Relaxed structures from a DFT study of Ga on Al's site at the threading screw (c-type) dislocation in AlN (P63mc)

They can include metastable forms and reference structures, such as a clean host or a free molecule. Learned potentials proposed many of the starting structures, and made any amorphous part.

The defect in the dipole's cell (Al335GaN336), relaxed in r2SCAN:
672
Lattice="17.0646 -18.8737 2.4891 20.2065 18.8737 -2.4891 0 0 9.9566" pbc="T T T"
N 26.644 11.685 -1.417
N 17.38 11.667 -1.333
N 15.845 14.318 -1.321
N 20.461 11.689 -1.207
N 23.553 11.694 -1.236
N 18.914 14.398 -1.105
N 22.007 14.403 -1.052
Al 14.231 9.883 -1.024
Al 26.671 9.883 -0.872
Al 15.803 7.219 -0.824
Al 17.354 9.878 -0.767
Al 15.799 12.531 -0.828
N 20.454 17.109 -0.801
Al 25.118 7.191 -0.743
Al 20.455 9.885 -0.654
Al 23.562 9.888 -0.69
Al 25.119 12.58 -0.675
Al 17.351 4.502 -0.555
Al 18.903 7.187 -0.647
Al 22.011 7.188 -0.62
Al 18.901 12.579 -0.626
Al 22.008 12.584 -0.576
Al 20.458 4.495 -0.464
Al 23.575 4.492 -0.517
Al 17.342 15.262 -0.524
Al 20.452 15.277 -0.395
Al 18.908 1.808 -0.228
Al 22.023 1.805 -0.218
N 4.912 4.507 -0.109
N 31.175 1.855 -0.007
Al 23.529 -0.884 0.119
Al 1.797 0.886 0.086
Al 4.895 0.884 0.088
Al 35.951 0.882 0.133
N 7.979 4.614 0.095
Al 14.123 -0.922 0.201
Al 7.938 0.929 0.249
N 9.334 2.074 0.172
N 32.83 4.518 0.216
Al 26.569 -0.929 0.304
Al 32.753 0.927 0.27
N 9.599 7.205 0.401
Al 15.772 -3.578 0.496
Al 25.081 -3.597 0.53
Al 6.452 3.597 0.48
N 11.156 9.889 0.543
N 11.069 -4.498 0.602
N 11.16 4.502 0.588
N 29.783 -4.515 0.667
Al 29.68 -1.498 0.724
Al 11.064 1.5 0.672
N 29.71 4.505 0.687
Al 12.669 -3.526 0.826
Al 7.979 6.348 0.807
N 12.711 7.202 0.759
Al 26.601 -6.349 0.894
Al 31.31 3.528 0.904
Al 9.447 3.771 0.882
N 28.189 7.194 0.884
N 14.26 9.897 0.878
Al 28.073 -3.775 0.952
N 12.875 1.96 1.039
N 26.634 9.879 1.028
N 7.978 -4.484 1.056
N 31.473 -1.99 1.073
N 26.621 4.488 1.129
N 14.284 4.552 1.097
N 15.819 7.208 1.077
N 17.363 9.898 1.132
N 15.806 12.6 1.067
Al 11.133 -6.281 1.181
N 9.562 -1.735 1.222
Al 11.119 6.302 1.167
N 25.084 7.189 1.153
N 20.452 9.894 1.246
N 23.542 9.896 1.21
N 25.091 12.597 1.227
Al 9.574 -8.986 1.322
Al 29.739 -6.307 1.268
N 4.901 -4.474 1.345
N 28.197 1.741 1.29
N 17.349 4.472 1.345
Al 29.781 6.284 1.285
N 18.904 7.181 1.254
N 21.996 7.184 1.282
Al 12.673 8.995 1.317
N 18.905 12.607 1.273
N 21.998 12.603 1.324
N 20.446 4.472 1.438
N 23.545 4.476 1.387
N 17.347 15.317 1.369
Al 9.566 -3.616 1.512
N 6.428 -1.773 1.527
Al 28.223 8.984 1.469
Al 14.222 11.687 1.472
N 20.447 15.305 1.504
Al 8.017 -6.298 1.552
Al 31.324 -3.694 1.627
N 34.441 -1.767 1.604
N 15.773 1.747 1.581
N 25.07 1.774 1.574
Al 28.209 3.621 1.586
Al 12.706 3.68 1.559
Al 14.238 6.342 1.575
Al 26.663 6.299 1.642
Al 15.788 9.004 1.62
N 3.35 -1.768 1.666
N 18.884 1.767 1.673
N 21.99 1.769 1.683
Al 25.106 8.984 1.72
Al 17.339 11.688 1.745
Al 26.653 11.653 1.666
Al 15.763 14.39 1.73
Al 17.337 6.295 1.813
Al 18.895 8.987 1.799
Al 22.002 8.988 1.835
Al 23.554 11.684 1.842
Al 6.468 -3.608 1.915
Al 15.775 3.605 1.915
Al 20.447 6.291 1.914
Al 23.555 6.293 1.864
Al 20.446 11.686 1.869
N 17.307 -0.931 1.994
N 20.429 -0.925 1.986
N 23.533 -0.931 2.024
N 1.793 0.927 1.987
N 4.898 0.932 1.994
N 35.94 0.935 2.03
Al 25.11 3.609 1.968
Al 18.881 14.385 1.97
Al 21.999 14.38 2.024
Al 3.357 -3.599 2.073
N 14.099 -0.976 2.121
N 7.944 0.942 2.114
Al 18.887 3.599 2.077
Al 21.999 3.599 2.093
Ga 32.759 -0.951 2.232
Al 7.882 -0.885 2.223
N 26.576 -0.939 2.168
Al 10.672 -0.717 2.203
Al 14.14 0.946 2.188
N 32.726 1.039 2.192
N 18.865 -14.375 2.331
N 18.875 -3.61 2.263
N 21.989 -3.612 2.283
Al 4.892 -0.91 2.334
Al 29.323 0.727 2.261
Al 17.32 0.909 2.338
Al 26.526 0.888 2.276
Al 20.435 17.071 2.27
N 15.742 -14.371 2.424
N 20.432 -6.294 2.442
N 15.756 -3.617 2.392
N 25.101 -3.622 2.436
Al 1.799 -0.907 2.373
Al 35.96 -0.907 2.37
Al 20.435 0.909 2.372
Al 23.531 0.91 2.365
N 10.973 1 2.434
N 6.471 3.622 2.386
N 17.315 -11.685 2.515
N 20.426 -11.678 2.485
N 18.875 -8.988 2.521
N 17.321 -6.297 2.494
N 23.546 -6.303 2.54
N 29.601 -0.992 2.484
N 23.523 -11.647 2.605
N 15.768 -8.998 2.634
N 21.982 -8.978 2.555
N 14.201 -11.67 2.694
N 25.1 -8.997 2.736
N 14.21 -6.336 2.693
N 12.64 -3.679 2.731
Al 15.745 -1.767 2.731
Al 18.874 -1.781 2.668
Al 21.981 -1.782 2.688
Al 3.349 1.783 2.673
N 9.552 3.697 2.741
N 8.024 6.327 2.707
N 26.648 -6.326 2.794
N 28.179 -3.695 2.811
Al 25.065 -1.786 2.818
Al 6.432 1.786 2.773
Al 34.39 1.783 2.789
N 31.281 3.697 2.809
Al 17.314 -15.293 2.874
Al 20.419 -15.294 2.854
N 12.643 -8.987 2.888
Al 20.432 -4.477 2.917
Al 14.207 -15.292 3.044
Al 18.875 -12.596 3.033
N 11.076 -11.673 2.998
Al 17.331 -4.477 2.97
Al 23.533 -4.484 3.005
Al 9.491 1.852 3.045
Al 4.906 4.486 2.967
Al 15.773 -12.593 3.136
Al 21.969 -12.587 3.08
Al 17.334 -9.896 3.146
Al 20.427 -9.886 3.109
Al 18.883 -7.183 3.073
Al 21.977 -7.177 3.101
N 11.085 -6.298 3.082
Al 28.126 -1.847 3.104
N 11.16 6.278 3.067
Al 23.514 -9.871 3.225
N 9.534 -8.985 3.22
Al 15.793 -7.202 3.196
N 29.78 -6.279 3.169
Al 14.245 -4.535 3.178
Al 7.976 4.523 3.227
N 29.735 6.309 3.187
N 12.711 8.972 3.217
Al 14.231 -9.886 3.327
Al 25.07 -7.199 3.282
Al 26.603 -4.52 3.295
Al 12.729 -1.956 3.317
Al 32.89 4.544 3.255
Al 12.671 -12.579 3.381
N 9.424 -3.722 3.381
Al 31.365 1.976 3.394
N 28.192 8.995 3.369
N 14.265 11.675 3.369
Al 26.634 -9.878 3.475
Al 12.681 -7.198 3.479
N 7.956 -6.327 3.453
N 31.297 -3.52 3.526
N 12.673 3.524 3.456
N 28.072 3.729 3.456
N 14.252 6.272 3.469
N 26.609 6.334 3.543
Al 9.566 7.192 3.472
N 15.811 8.976 3.518
Al 11.123 -9.891 3.626
Al 28.186 -7.189 3.584
N 25.081 8.997 3.62
Al 11.125 9.888 3.623
N 17.368 11.68 3.641
N 26.635 11.674 3.567
N 15.834 14.385 3.613
Al 11.102 -4.51 3.667
Al 11.075 4.497 3.685
N 17.351 6.268 3.712
N 18.908 8.975 3.698
N 21.998 8.984 3.736
N 23.548 11.7 3.742
Al 9.568 -7.205 3.839
Al 29.701 -4.494 3.766
N 6.427 -3.575 3.825
N 10.964 -1.373 3.799
N 15.79 3.562 3.806
Al 29.745 4.519 3.754
N 20.447 6.272 3.813
N 23.537 6.279 3.766
Al 12.664 7.19 3.849
N 20.457 11.691 3.77
N 29.609 1.375 3.864
N 25.075 3.577 3.878
N 18.91 14.398 3.873
N 22.008 14.405 3.926
N 3.337 -3.571 3.973
N 18.89 3.572 3.975
N 21.986 3.572 3.993
Al 28.216 7.208 3.954
Al 14.228 9.883 3.956
N 7.902 -0.867 4.07
N 14.132 0.866 4.103
N 26.548 0.869 4.125
Al 26.662 9.88 4.11
Al 15.79 12.573 4.127
Al 7.966 -4.592 4.172
Al 9.287 -2.053 4.206
N 4.877 -0.876 4.234
N 32.755 -0.851 4.202
N 17.315 0.877 4.231
Al 14.201 4.487 4.151
Al 26.611 4.594 4.245
Al 15.779 7.19 4.153
Al 25.091 7.22 4.237
Al 17.341 9.881 4.207
N 20.468 17.107 4.171
Al 31.098 -1.763 4.33
N 1.788 -0.877 4.271
N 35.942 -0.871 4.264
N 20.431 0.88 4.271
N 23.522 0.876 4.265
Al 12.468 1.767 4.261
Al 27.93 2.055 4.269
Al 18.888 7.186 4.329
Al 20.447 9.886 4.323
Al 23.552 9.898 4.289
Al 25.117 12.584 4.303
Al 4.899 -4.501 4.423
Al 17.318 4.492 4.42
Al 21.996 7.193 4.36
Al 18.897 12.579 4.351
Al 22.005 12.587 4.403
Al 20.437 4.496 4.514
Al 23.542 4.502 4.465
Al 17.345 15.263 4.454
N 15.811 -1.823 4.626
N 18.901 -1.81 4.567
N 22.016 -1.81 4.589
N 3.377 1.81 4.573
Al 15.714 1.802 4.601
Al 20.456 15.276 4.581
Al 6.429 -1.807 4.663
N 25.154 -1.811 4.72
Al 34.348 -1.797 4.655
N 6.515 1.809 4.675
Al 18.868 1.806 4.742
Al 25.071 1.807 4.71
N 34.449 1.837 4.682
N 17.31 -15.258 4.774
N 20.424 -15.261 4.755
N 20.449 -4.497 4.818
Al 3.342 -1.806 4.75
Al 21.982 1.807 4.767
N 14.194 -15.244 4.939
N 18.877 -12.576 4.933
N 17.337 -4.504 4.869
N 23.572 -4.501 4.909
N 9.696 1.856 4.902
N 4.938 4.498 4.869
N 15.762 -12.569 5.035
N 21.986 -12.57 4.981
N 17.331 -9.893 5.045
N 20.438 -9.882 5.01
N 18.888 -7.192 4.973
N 21.999 -7.186 5.002
N 28.341 -1.856 4.966
N 23.544 -9.875 5.124
N 15.792 -7.223 5.094
N 14.27 -4.611 5.074
Al 17.355 -0.882 5.066
Al 20.452 -0.884 5.064
Al 23.568 -0.882 5.108
Al 1.817 0.886 5.065
Al 4.932 0.882 5.077
Al 35.992 0.889 5.101
N 8.057 4.514 5.117
Al 17.306 -17.089 5.176
N 14.212 -9.872 5.226
N 25.113 -7.203 5.179
N 26.69 -4.519 5.186
N 12.916 -2.071 5.15
Al 14.311 -0.926 5.227
Al 26.763 -0.923 5.232
Al 8.126 0.923 5.179
N 31.553 2.091 5.225
N 32.911 4.626 5.152
N 12.652 -12.529 5.272
Al 18.896 -3.577 5.342
Al 32.95 0.945 5.291
Al 18.872 -14.394 5.408
N 26.67 -9.889 5.374
N 12.651 -7.2 5.381
Al 22 -3.579 5.36
N 9.611 7.192 5.37
Al 15.772 -14.389 5.504
N 11.092 -9.881 5.526
N 28.237 -7.204 5.482
Al 20.439 -6.275 5.521
Al 15.797 -3.594 5.458
Al 25.107 -3.581 5.526
Al 6.477 3.579 5.474
N 11.158 9.878 5.523
Al 17.334 -11.693 5.593
Al 20.427 -11.687 5.563
Al 18.886 -8.984 5.598
Al 21.979 -8.975 5.635
Al 17.345 -6.284 5.568
Al 23.542 -6.279 5.621
N 11.09 -4.498 5.567
N 11.18 4.498 5.579
Al 23.514 -11.67 5.693
Al 15.799 -8.999 5.714
N 9.539 -7.195 5.739
N 29.809 -4.506 5.659
Al 11.185 -1.498 5.651
Al 29.827 1.509 5.717
N 29.731 4.513 5.655
N 12.707 7.187 5.745
Al 14.237 -11.669 5.767
Al 25.083 -8.988 5.815
Al 14.271 -6.345 5.786
Al 9.58 3.527 5.803
Al 8.018 6.292 5.778
Al 26.643 -6.295 5.865
Al 12.803 -3.768 5.86
Al 28.21 -3.53 5.873
Al 31.445 3.782 5.941
N 28.187 7.213 5.855
N 14.262 9.877 5.855
Al 12.68 -8.99 5.966
N 9.375 -1.957 6.018
N 14.271 4.483 6.033
N 15.813 7.184 6.049
N 26.644 9.903 6.01
N 15.846 12.538 6.028
Al 11.125 -11.674 6.084
Al 11.131 -6.298 6.146
N 7.966 -4.548 6.076
N 28.015 1.965 6.081
N 26.61 4.557 6.149
N 25.08 7.213 6.138
N 17.371 9.871 6.106
N 12.687 1.736 6.199
Al 11.116 6.281 6.157
N 18.907 7.174 6.23
N 20.456 9.89 6.225
N 23.545 9.906 6.19
N 25.104 12.609 6.202
Al 9.575 -8.988 6.297
Al 29.738 -6.286 6.258
N 4.9 -4.468 6.324
N 31.319 -1.743 6.271
N 17.349 4.474 6.323
Al 29.778 6.308 6.253
N 21.998 7.183 6.261
Al 12.675 8.983 6.295
N 18.918 12.593 6.252
N 22.007 12.604 6.303
N 20.451 4.47 6.416
N 23.547 4.473 6.365
Al 28.229 9 6.448
Al 14.238 11.665 6.438
N 17.38 15.291 6.362
Al 9.544 -3.676 6.538
N 15.822 1.774 6.505
Al 12.684 3.617 6.489
Al 14.232 6.297 6.529
N 20.469 15.303 6.481
Al 8.011 -6.338 6.554
Al 31.31 -3.623 6.559
N 34.453 -1.774 6.556
N 6.477 -1.744 6.559
N 25.119 1.747 6.606
N 18.902 1.769 6.644
Al 28.187 3.683 6.612
Al 26.659 6.345 6.644
Al 15.789 8.984 6.593
Al 26.677 11.689 6.644
N 3.365 -1.764 6.651
N 22.008 1.766 6.668
Al 25.11 9.005 6.702
Al 17.362 11.651 6.722
Al 15.843 14.279 6.73
Al 17.339 6.292 6.791
Al 23.559 6.294 6.843
Al 18.903 8.976 6.777
Al 22.008 8.988 6.813
Al 20.459 11.68 6.848
Al 23.566 11.692 6.82
Al 6.474 -3.602 6.894
Al 15.782 3.609 6.893
Al 25.118 3.605 6.948
Al 20.451 6.288 6.892
N 17.352 -0.93 6.972
N 20.457 -0.925 6.964
N 23.578 -0.932 7.003
N 1.82 0.927 6.966
N 4.942 0.933 6.973
N 35.988 0.935 7.005
Al 18.913 14.369 6.951
Al 22.018 14.38 7.003
N 17.328 -17.058 7.075
Al 3.361 -3.596 7.055
N 14.306 -0.94 7.092
N 8.15 0.978 7.099
Al 18.894 3.6 7.052
Al 22.006 3.597 7.075
N 18.892 -3.61 7.243
N 26.783 -0.978 7.152
Al 8.11 -0.944 7.167
Al 30.196 -0.719 7.231
Al 11.578 0.718 7.181
Al 14.368 0.886 7.201
Al 26.751 0.945 7.223
N 32.945 0.943 7.153
N 18.881 -14.374 7.309
N 22.005 -3.613 7.26
Al 4.929 -0.907 7.317
Al 32.995 -0.885 7.254
Al 35.993 -0.906 7.342
Al 17.359 0.911 7.312
Al 23.569 0.908 7.349
Al 20.474 17.069 7.255
N 15.77 -14.359 7.403
N 20.441 -6.297 7.421
N 15.779 -3.619 7.364
N 25.123 -3.62 7.421
N 11.276 -0.998 7.412
Al 1.815 -0.907 7.351
Al 20.454 0.909 7.351
N 6.493 3.618 7.37
N 17.328 -11.68 7.493
N 20.438 -11.682 7.464
N 18.883 -8.988 7.499
N 21.992 -8.987 7.535
N 17.332 -6.299 7.47
N 23.555 -6.302 7.521
N 29.917 1.001 7.473
N 23.547 -11.678 7.589
N 15.779 -8.986 7.613
Al 3.375 1.783 7.648
N 14.227 -11.636 7.667
N 25.106 -9.005 7.712
N 14.227 -6.322 7.687
N 12.698 -3.694 7.72
Al 18.902 -1.781 7.65
Al 22.009 -1.783 7.663
Al 6.504 1.769 7.709
N 9.609 3.68 7.708
N 8.037 6.335 7.67
Al 20.435 -15.295 7.832
N 26.662 -6.342 7.756
N 28.234 -3.688 7.777
Al 15.818 -1.784 7.752
Al 25.136 -1.769 7.753
Al 34.456 1.788 7.803
N 31.341 3.7 7.799
Al 17.332 -15.291 7.853
N 12.649 -8.976 7.866
Al 17.346 -4.482 7.945
Al 20.444 -4.479 7.895
Al 4.917 4.478 7.948
Al 14.235 -15.269 8.007
Al 18.884 -12.595 8.012
N 11.09 -11.657 7.987
N 11.09 -6.273 8.047
Al 23.545 -4.48 7.987
Al 12.758 -1.849 8.024
Al 15.786 -12.581 8.111
Al 21.982 -12.596 8.061
Al 17.341 -9.892 8.125
Al 20.434 -9.89 8.088
Al 18.89 -7.184 8.051
Al 21.985 -7.182 8.079
Al 31.396 1.851 8.09
N 11.163 6.298 8.058
Al 23.527 -9.89 8.201
N 9.539 -8.965 8.198
Al 15.804 -7.195 8.183
N 29.783 -6.309 8.159
Al 14.274 -4.519 8.206
Al 26.629 -4.54 8.225
Al 8.004 4.535 8.156
N 29.74 6.285 8.153
N 12.713 8.981 8.195
Al 14.243 -9.865 8.308
Al 25.079 -7.206 8.252
Al 9.521 1.957 8.295
Al 32.918 4.526 8.282
N 28.197 8.983 8.348
N 14.269 11.668 8.34
Al 12.712 -12.519 8.368
N 7.997 -6.268 8.45
N 31.445 -3.735 8.426
N 9.576 -3.521 8.436
Al 28.145 -1.963 8.354
N 12.826 3.723 8.359
N 14.293 6.327 8.43
Al 26.635 -9.893 8.451
Al 12.685 -7.185 8.453
N 28.223 3.527 8.509
N 26.65 6.278 8.538
Al 9.567 7.194 8.456
N 15.823 8.991 8.494
Al 11.127 -9.874 8.607
Al 28.188 -7.202 8.567
Al 11.147 4.51 8.645
N 25.096 8.983 8.6
Al 11.122 9.88 8.601
Al 11.175 -4.493 8.665
Al 29.77 -4.519 8.724
Al 29.818 4.499 8.75
N 17.366 6.276 8.694
N 23.552 6.27 8.741
N 18.917 8.972 8.678
N 22.006 8.98 8.714
Al 9.585 -7.184 8.83
N 6.459 -3.559 8.786
N 29.902 -1.373 8.829
N 11.285 1.374 8.778
N 15.823 3.576 8.803
N 25.108 3.563 8.839
N 20.46 6.27 8.792
Al 12.681 7.203 8.815
Al 28.234 7.192 8.943
N 3.359 -3.57 8.954
N 14.348 0.869 9.048
N 18.913 3.572 8.952
N 22.009 3.571 8.973
Al 8.048 -4.484 9.13
N 8.118 -0.863 9.082
N 32.968 -0.874 9.104
N 26.764 0.865 9.138
Al 14.283 4.592 9.149
Al 31.58 -2.058 9.224
Al 9.782 -1.764 9.24
N 1.819 -0.877 9.249
N 4.935 -0.874 9.21
N 36.002 -0.873 9.238
N 17.372 0.878 9.212
N 20.463 0.88 9.25
N 23.58 0.875 9.242
Al 12.963 2.054 9.184
Al 26.692 4.488 9.202
Al 28.426 1.768 9.307
Al 4.931 -4.489 9.399
N 3.348 1.812 9.547
Al 6.536 -1.8 9.579
N 18.873 -1.808 9.551
N 21.987 -1.812 9.562
N 25.074 -1.827 9.649
N 6.438 1.825 9.605
Al 15.82 1.809 9.641
Al 25.178 1.801 9.627
N 20.437 -15.261 9.731
Al 3.382 -1.804 9.721
N 15.734 -1.807 9.653
Al 34.453 -1.812 9.671
N 34.363 1.81 9.706
N 17.324 -15.258 9.754
N 17.312 -4.496 9.848
N 20.433 -4.497 9.796
N 14.214 -15.249 9.912
N 18.879 -12.574 9.912
N 23.545 -4.509 9.886
N 12.552 -1.855 9.881
N 15.766 -12.565 10.012
N 21.989 -12.577 9.961
N 17.324 -9.884 10.025
N 20.433 -9.883 9.988
N 18.876 -7.189 9.953
N 21.987 -7.19 9.979
Al 20.433 -0.884 10.042
N 23.537 -9.884 10.098
N 15.767 -7.194 10.08
N 26.608 -4.621 10.121
N 14.192 -4.513 10.096
Al 17.317 -0.88 10.055
Al 17.333 -17.088 10.159
N 14.209 -9.868 10.207
N 25.087 -7.233 10.151
N 27.958 -2.084 10.188
N 12.666 -12.543 10.268
Al 18.879 -3.576 10.32
Al 21.983 -3.579 10.339
Al 18.881 -14.392 10.387
N 26.665 -9.892 10.353
N 12.637 -7.192 10.351
Al 15.781 -14.385 10.478
Al 20.428 -11.688 10.541
N 11.091 -9.882 10.504
N 28.221 -7.213 10.47
Al 20.43 -6.275 10.499
Al 17.334 -11.688 10.571
Al 18.882 -8.981 10.577
Al 21.975 -8.978 10.611
Al 17.333 -6.276 10.551
Al 23.529 -6.287 10.595
Al 23.517 -11.675 10.662
Al 15.788 -8.982 10.694
N 9.542 -7.189 10.726
Al 14.242 -11.667 10.754
Al 25.071 -9.004 10.792
Al 14.23 -6.291 10.758
Al 12.678 -8.981 10.944
Al 11.127 -11.679 11.057
N 17.297 -17.062 12.06
